Relaxed point defects in Cd4Te2SeS (I-42m)

Each is one defect in a periodic cell, named by the atoms that it adds and removes. Nearby atoms may have rearranged, and its site needn't be the most stable one. Unless it was free, the lattice is the bulk crystal's, which may come from another functional.

Sb in place of one Te atom (Cd24S6SbSe6Te11, charge +3), relaxed in r2SCAN+rVV10:
48
Lattice="3.1312 -9.3936 -6.211 3.1312 9.3936 -6.211 9.3936 -3.1312 6.211" pbc="T T T"
Te 6.224 -3.064 -9.421
Cd 7.971 -4.563 -7.864
Cd 4.707 -1.673 -7.553
Cd 10.893 -1.382 -7.52
Cd 4.37 4.975 -7.262
Cd 7.549 1.345 -7.071
S 6.582 -6.101 -6.403
Se 9.319 3.105 -6.286
Se 9.372 -3.03 -6.21
S 6.208 6.295 -6.223
Se 3.165 -3.273 -6.093
S 6.046 -0.205 -5.959
Se 3.416 -8.732 -5.658
Cd 8.08 -7.63 -5.071
Cd 13.528 -1.583 -5.02
Cd 4.955 -4.874 -4.893
Cd 7.763 4.76 -4.89
Cd 11.006 -4.627 -4.82
Cd 10.875 1.543 -4.772
Cd 4.888 7.803 -4.662
Cd 7.704 -1.667 -4.635
Cd 4.609 1.483 -4.624
Sb 4.13 -7.284 -3.574
Te 6.382 -9.056 -3.248
Te 6.34 3.101 -3.192
Te 9.445 -6.18 -3.14
Te 9.359 -0.048 -3.104
Te 6.112 -3.227 -3.006
Te 12.571 -3.133 -3.025
Te 2.957 -0.012 -2.993
Cd 10.331 4.307 -1.871
Cd 10.965 -7.777 -1.478
Cd 7.873 -4.665 -1.453
Cd 10.831 -1.664 -1.417
Cd 4.59 -1.556 -1.416
Cd 7.819 1.538 -1.415
Cd 1.745 1.906 -1.409
S 9.303 -9.192 -0.084
S 9.395 -3.228 -0.001
Se 6.321 -0.121 -0.027
Se 12.472 -0.102 0.026
S 9.281 3.101 0.014
Cd 10.969 -4.675 1.37
Cd 7.976 -1.669 1.396
Cd 10.869 1.589 1.361
Te 9.375 -6.256 3.079
Te 6.087 -2.929 3.052
Te 9.373 0.019 3.091

Sb in place of one Te atom (Cd24S6SbSe6Te11, charge +2, atomic moments summing to 0.5 μB), relaxed in r2SCAN+rVV10:
48
Lattice="3.1312 -9.3936 -6.211 3.1312 9.3936 -6.211 9.3936 -3.1312 6.211" pbc="T T T"
Te 6.259 -3.081 -9.416
Cd 7.911 -4.611 -7.775
Cd 4.803 -1.548 -7.606
Cd 11.043 -1.534 -7.569
Cd 7.732 1.361 -7.537
Cd 4.465 4.904 -7.244
S 6.503 -6.105 -6.296
Se 9.282 3.155 -6.291
Se 3.147 -3.081 -6.209
Se 9.406 -3.068 -6.214
S 6.221 6.31 -6.181
S 6.224 -0.058 -6.127
Se 3.4 -8.743 -5.627
Cd 4.773 -4.762 -4.955
Cd 7.89 -7.688 -4.884
Cd 10.981 -4.72 -4.881
Cd 10.826 1.573 -4.844
Cd 7.768 4.775 -4.825
Cd 7.738 -1.593 -4.732
Cd 13.458 -1.314 -4.726
Cd 4.734 1.458 -4.695
Cd 4.867 7.893 -4.663
Sb 3.536 -6.926 -3.709
Te 6.457 -9.291 -3.061
Te 9.433 -6.196 -3.12
Te 6.156 -3.204 -3.103
Te 12.487 -3.198 -3.06
Te 9.361 -0.018 -3.099
Te 6.323 3.11 -3.135
Te 3.041 0.014 -3.02
Cd 10.491 4.111 -1.827
Cd 10.976 -7.773 -1.451
Cd 7.833 -4.668 -1.446
Cd 10.824 -1.67 -1.423
Cd 4.624 -1.612 -1.437
Cd 7.761 1.487 -1.373
Cd 1.755 1.82 -1.345
S 9.284 -9.184 -0.102
S 9.349 -3.185 -0.004
Se 6.226 -0.101 0.05
Se 12.491 -0.13 0.033
S 9.308 3.001 0.034
Cd 10.942 -4.595 1.381
Cd 7.938 -1.631 1.415
Cd 10.904 1.537 1.432
Te 9.5 -6.391 3.031
Te 6.281 -3.12 3.115
Te 9.388 -0.018 3.151

Sb in place of one Te atom (Cd48S12SbSe12Te23, charge -1), relaxed in r2SCAN+rVV10:
96
Lattice="-9.3936 -9.3936 -6.211 9.3936 -9.3936 -6.211 6.2624 -6.2624 12.4219" pbc="T T T"
Cd -1.572 -17.099 -10.96
Sb -0.001 -15.66 -9.316
Cd 1.448 -17.228 -7.671
Cd -1.446 -14.085 -7.673
Cd 4.717 -14.042 -7.615
Se 3.147 -15.679 -6.213
Se -3.147 -15.636 -6.212
S -0.006 -12.501 -6.198
S 6.258 -12.529 -6.218
Se -3.135 -9.386 -6.207
Se 3.124 -9.401 -6.216
Se 9.371 -9.404 -6.211
Cd -1.523 -17.26 -4.848
Cd 4.74 -17.267 -4.806
Cd 1.523 -14.054 -4.849
Cd -4.743 -14.041 -4.812
Cd 7.778 -14.036 -4.805
Cd -7.787 -10.979 -4.806
Cd -1.521 -10.997 -4.806
Cd 4.74 -11.011 -4.806
Cd -4.77 -7.789 -4.802
Cd 1.528 -7.78 -4.808
Te 3.14 -18.797 -3.099
Te 0.006 -15.662 -3.121
Te 6.268 -15.656 -3.107
Te -3.126 -12.527 -3.101
Te 3.118 -12.54 -3.113
Te 9.389 -12.517 -3.103
Te -6.252 -9.407 -3.089
Te 0.002 -9.385 -3.095
Te 6.248 -9.408 -3.125
Te -3.139 -6.262 -3.105
Te 3.138 -6.257 -3.108
Cd 4.655 -20.393 -1.366
Cd 1.613 -17.175 -1.411
Cd 7.868 -17.174 -1.396
Cd -1.6 -14.145 -1.416
Cd 4.647 -14.138 -1.411
Cd -4.65 -10.911 -1.405
Cd 1.62 -10.917 -1.408
Cd 7.863 -10.886 -1.411
Cd -1.618 -7.87 -1.401
Cd 4.678 -7.878 -1.408
Cd 1.617 -4.646 -1.408
Se 6.282 -18.775 0.004
S -3.126 -15.653 -0.001
S 3.131 -15.657 -0.003
S 9.395 -15.654 0
Se 0.001 -12.525 -0.002
Se 6.262 -12.527 -0.013
S -3.126 -9.397 0.008
S 3.133 -9.39 -0.005
S 9.4 -9.419 0.013
Se 0 -6.255 0.001
S 3.123 -3.124 0.006
Cd 1.638 -20.386 1.408
Cd -1.605 -17.174 1.403
Cd 4.644 -17.198 1.4
Cd 10.91 -17.178 1.408
Cd -4.643 -14.135 1.413
Cd 1.609 -14.144 1.403
Cd 7.866 -14.138 1.397
Cd -1.611 -10.918 1.413
Cd 4.66 -10.909 1.392
Cd 10.915 -10.918 1.412
Cd 1.615 -7.871 1.401
Cd 7.828 -20.477 1.462
Te 3.119 -18.771 3.123
Te 9.405 -18.779 3.083
Te 6.264 -15.664 3.1
Te 12.527 -15.654 3.102
Te -0.015 -15.64 3.108
Te -3.132 -12.519 3.117
Te 3.141 -12.524 3.09
Te 9.386 -12.536 3.105
Te 0.004 -9.386 3.105
Te 6.267 -9.386 3.099
Te 3.127 -6.256 3.113
Cd 1.513 -17.264 4.806
Cd 7.791 -17.293 4.797
Cd 4.745 -14.052 4.803
Cd 10.999 -14.051 4.808
Cd -1.531 -14.045 4.843
Cd 1.528 -11.007 4.8
Cd 7.783 -11.002 4.804
Cd 4.748 -7.78 4.803
Cd 1.513 -4.734 4.808
S 0.022 -12.517 6.195
S 6.263 -12.526 6.208
S 12.501 -12.53 6.196
Se 3.136 -9.39 6.205
Se 9.395 -9.393 6.209
Se 3.137 -3.136 6.216
Cd 4.737 -11.011 7.614
Te 6.258 -9.395 9.307
Cd 4.648 -7.874 11.022

Sb in place of one Te atom (Cd48S12SbSe12Te23, charge +1, atomic moments summing to 1.1 μB), relaxed in r2SCAN+rVV10:
96
Lattice="-9.3936 -9.3936 -6.211 9.3936 -9.3936 -6.211 6.2624 -6.2624 12.4219" pbc="T T T"
Cd -1.545 -17.146 -11.203
Sb -0.002 -15.645 -9.321
Cd 4.737 -14.03 -7.618
Cd 1.487 -17.2 -7.426
Cd -1.472 -14.094 -7.42
S -6.248 -12.516 -6.214
S 6.254 -12.505 -6.223
Se -3.142 -9.398 -6.208
Se 3.141 -9.397 -6.201
Se 3.144 -15.598 -6.143
S 0.022 -12.494 -6.14
Cd 4.767 -17.271 -4.795
Cd 7.784 -14.032 -4.826
Cd -7.775 -11.004 -4.813
Cd -1.538 -10.974 -4.766
Cd 4.817 -10.933 -4.797
Cd -4.749 -7.777 -4.812
Cd 1.52 -7.78 -4.802
Cd 1.57 -13.969 -4.714
Te 3.107 -18.761 -3.133
Te -0.002 -15.599 -3.076
Te 6.259 -15.628 -3.119
Te -3.193 -12.464 -3.079
Te 9.398 -12.522 -3.112
Te 3.211 -12.445 -3.063
Te 0.008 -9.38 -3.082
Te -6.379 -9.27 -3.09
Te 6.377 -9.271 -3.123
Te -3.144 -6.258 -3.102
Te 3.138 -6.251 -3.111
Cd 4.64 -20.393 -1.483
Cd 7.891 -17.155 -1.456
Cd 1.603 -17.158 -1.404
Cd -1.668 -14.099 -1.401
Cd 4.658 -14.144 -1.381
Cd 1.609 -10.899 -1.377
Cd 7.885 -10.907 -1.41
Cd -4.742 -10.841 -1.403
Cd -1.616 -7.858 -1.399
Cd 4.657 -7.855 -1.408
Cd 1.615 -4.64 -1.408
S 3.125 -21.909 -0.064
Se 6.245 -18.772 -0.08
Se 0.024 -18.794 -0.003
S 3.149 -15.675 0.006
S 9.374 -15.671 0.003
Se -0.01 -12.525 -0.006
Se 6.274 -12.505 -0.008
Se 12.5 -12.52 -0.011
S -3.154 -9.385 -0.018
S 3.154 -9.376 -0.004
Se 0.002 -6.249 -0.008
S 9.359 -9.384 0.052
Se 6.242 -6.276 0.078
Cd 7.83 -20.446 1.218
Cd 1.624 -20.406 1.394
Cd 10.832 -17.25 1.398
Cd -1.609 -17.175 1.374
Cd 4.67 -17.184 1.407
Cd 1.61 -14.136 1.377
Cd 7.863 -14.13 1.393
Cd -1.647 -10.931 1.382
Cd 4.661 -10.902 1.403
Cd 10.905 -10.933 1.417
Cd 1.609 -7.873 1.387
Cd 4.62 -4.635 1.448
Cd 7.869 -7.872 1.494
Te 3.257 -18.909 3.116
Te 9.278 -18.895 3.089
Te 0.082 -15.742 3.073
Te 6.269 -15.657 3.112
Te 12.465 -15.705 3.068
Te -3.136 -12.568 3.082
Te 3.145 -12.542 3.078
Te 9.374 -12.526 3.106
Te -0.016 -9.404 3.062
Te 3.114 -6.28 3.121
Te 6.244 -9.401 3.152
Cd -1.455 -14.101 4.712
Cd 1.539 -10.995 4.747
Cd 1.607 -17.346 4.798
Cd 7.786 -17.262 4.821
Cd 10.987 -14.062 4.777
Cd 4.742 -14.046 4.81
Cd 7.784 -11.013 4.829
Cd 4.719 -7.783 4.839
Cd 1.501 -4.76 4.812
Se -3.095 -15.684 6.126
S 0.021 -12.554 6.136
S 6.257 -12.535 6.219
Se 3.103 -9.412 6.218
S 6.247 -6.255 6.217
Cd 4.738 -11.013 7.612
Cd 4.695 -4.762 7.609
Te 6.273 -9.397 9.292
Cd 4.635 -7.892 10.969

Sb in place of one Te atom (Cd48S12SbSe12Te23, atomic moments summing to 0.5 μB), relaxed in r2SCAN+rVV10:
96
Lattice="-9.3936 -9.3936 -6.211 9.3936 -9.3936 -6.211 6.2624 -6.2624 12.4219" pbc="T T T"
Cd -1.62 -17.154 -11.012
Sb -0.002 -15.656 -9.405
Cd 4.747 -14.028 -7.635
Cd 1.447 -17.182 -7.525
Cd -1.444 -14.134 -7.528
Se 3.157 -15.636 -6.191
S -6.259 -12.515 -6.215
S 0.018 -12.513 -6.191
S 6.264 -12.525 -6.219
Se -3.132 -9.401 -6.214
Se 3.125 -9.401 -6.217
Cd 1.526 -20.309 -4.798
Cd 4.754 -17.273 -4.796
Cd 1.533 -14.036 -4.793
Cd 7.783 -14.038 -4.812
Cd -1.516 -10.997 -4.803
Cd 4.736 -11.017 -4.816
Cd -4.744 -7.77 -4.826
Cd 1.527 -7.781 -4.809
Te 3.138 -18.788 -3.102
Te 6.269 -15.65 -3.108
Te -0.002 -15.65 -3.106
Te -3.156 -12.491 -3.101
Te 3.135 -12.525 -3.093
Te 9.396 -12.518 -3.11
Te 0.006 -9.392 -3.103
Te 6.245 -9.412 -3.121
Te -6.352 -9.299 -3.104
Te -3.129 -6.266 -3.114
Te 3.135 -6.257 -3.104
Cd 4.657 -20.403 -1.39
Cd 1.616 -17.175 -1.404
Cd 7.88 -17.173 -1.408
Cd -1.617 -14.124 -1.409
Cd 4.653 -14.142 -1.401
Cd -4.695 -10.865 -1.419
Cd 1.616 -10.913 -1.401
Cd 7.862 -10.902 -1.419
Cd -1.609 -7.87 -1.406
Cd 4.654 -7.893 -1.42
Cd 1.612 -4.645 -1.408
Se 0.008 -18.785 0.005
Se 6.28 -18.783 -0.013
S 3.136 -15.664 0.006
S 9.396 -15.651 -0.007
S -3.127 -15.647 -0.002
Se -6.262 -12.514 -0.009
Se 0 -12.523 -0.001
Se 6.266 -12.523 -0.009
S -3.135 -9.391 -0.01
S 3.132 -9.392 0.001
S 9.378 -9.406 0.021
Se 0.002 -6.255 -0.004
Se 6.24 -6.282 0.024
Cd 7.885 -20.428 1.406
Cd 4.67 -17.186 1.392
Cd 10.92 -17.17 1.392
Cd -4.646 -14.124 1.401
Cd 1.614 -14.138 1.4
Cd 7.87 -14.139 1.393
Cd -1.617 -10.913 1.401
Cd 4.656 -10.913 1.395
Cd 1.612 -7.87 1.396
Cd 7.865 -7.883 1.423
Cd 4.639 -4.641 1.411
Cd 1.594 -1.599 1.382
Te 3.223 -18.879 3.116
Te 9.414 -18.776 3.083
Te 0.024 -15.682 3.105
Te 6.266 -15.659 3.104
Te 12.53 -15.65 3.089
Te -3.122 -12.526 3.109
Te 3.143 -12.53 3.092
Te 9.384 -12.527 3.095
Te 0.001 -9.386 3.092
Te 6.256 -9.401 3.116
Te 3.128 -6.26 3.106
Cd 1.559 -17.305 4.788
Cd 7.798 -17.284 4.789
Cd -1.514 -14.054 4.813
Cd 10.991 -14.059 4.789
Cd 4.748 -14.046 4.805
Cd 1.537 -10.995 4.783
Cd 7.788 -11.007 4.812
Cd 4.747 -7.774 4.807
Cd 1.516 -4.735 4.804
S 0.026 -12.517 6.174
S 6.266 -12.528 6.21
S 12.502 -12.535 6.182
Se 3.138 -9.39 6.201
Cd 4.743 -11.006 7.606
Cd 11.015 -11.017 7.605
Cd 7.782 -7.78 7.609
Te 6.262 -9.395 9.305
Cd 4.645 -7.877 11.004
Se 6.246 -6.268 12.4
